Relaxed structures: R-3m Sb2Te3(0001) on Fm-3m PbS(111)

2 cells of Sb2Te3(0001) on 2 of PbS(111), with [1-210] along [10-1]; the film is strained by −1.8% and −1.8% in the plane and +1.9% along its normal. The learned potential PET-MAD placed the film on the substrate, for up to three pairs of terminations. DFT then relaxed up to 6 Å on each side of the interface, with the rest of the substrate held and the rest of the film rigid, and the same atoms of each slab alone.

The strained slab of R-3m Sb2Te3(0001) alone (12 Sb and 18 Te atoms), relaxed in r2SCAN+rVV10:
30
Lattice="4.2033 0 0 0 7.2804 0 0 0 43.2" pbc="T T F"
Te 4.202 2.394 7.289
Te 2.101 6.034 7.288
Sb 2.106 1.182 9.015
Sb 0.004 4.823 9.015
Te 2.103 3.608 11.028
Te 0 7.249 11.027
Sb 0.002 2.393 13.032
Sb 2.103 6.033 13.032
Te 2.098 1.18 14.77
Te 4.2 4.82 14.77
Te 2.102 3.606 17.856
Te 0 7.246 17.856
Sb 0.002 2.397 19.587
Sb 2.104 6.037 19.587
Te 2.103 1.181 21.6
Te 0.001 4.821 21.6
Sb 2.103 3.606 23.613
Sb 0.002 7.246 23.613
Te 4.2 2.393 25.351
Te 2.098 6.033 25.351
Te 2.102 1.18 28.438
Te 0 4.82 28.438
Sb 2.104 3.61 30.169
Sb 0.002 7.251 30.169
Te 0.002 2.392 32.175
Te 2.104 6.032 32.175
Sb 2.108 1.178 34.185
Sb 0.006 4.818 34.185
Te 2.105 3.606 35.912
Te 0.003 7.246 35.912
